Relaxed crystal structures

CrHfF6 (I4/mmm), relaxed in r2SCAN+U+rVV10:
{"group": "I4/mmm", "cell": {"a": 5.669, "c": 8.527}, "sites": [["Cr", "2a", 0, 0, 0], ["Hf", "2b", 0, 0, 0.5], ["F", "4e", 0, 0, 0.2683], ["F", "8h", 0.2494, 0.2494, 0]]}

AlCrF5 (C2/c), relaxed in r2SCAN+U+rVV10:
{"group": "C2/c", "cell": {"a": 7.522, "b": 7.301, "c": 7.145, "beta": 123.36}, "sites": [["Al", "4a", 0, 0, 0], ["Cr", "4b", 0, 0.5, 0], ["F", "4e", 0, 0.0497, 0.25], ["F", "8f", 0.2869, -0.0235, 0.1691], ["F", "8f", 0.0264, 0.2373, -0.0326]]}

Rb2CrF4 (P21/c), relaxed in r2SCAN+U+rVV10:
{"group": "P2_1/c", "cell": {"a": 3.759, "b": 10.357, "c": 6.563, "beta": 90.58}, "sites": [["Cr", "2a", 0, 0, 0], ["Rb", "4e", 0.4907, 0.3228, 0.0745], ["F", "4e", 0.3623, 0.0549, 0.2024], ["F", "4e", -0.0074, 0.1733, 0.8804]]}

Cs2CrF4 (P21/c), relaxed in r2SCAN+U+rVV10:
{"group": "P2_1/c", "cell": {"a": 3.956, "b": 10.775, "c": 6.959, "beta": 89.91}, "sites": [["Cr", "2a", 0, 0, 0], ["Cs", "4e", 0.4888, 0.3255, 0.0759], ["F", "4e", 0.3085, 0.0578, 0.201], ["F", "4e", -0.0105, 0.166, 0.8878]]}
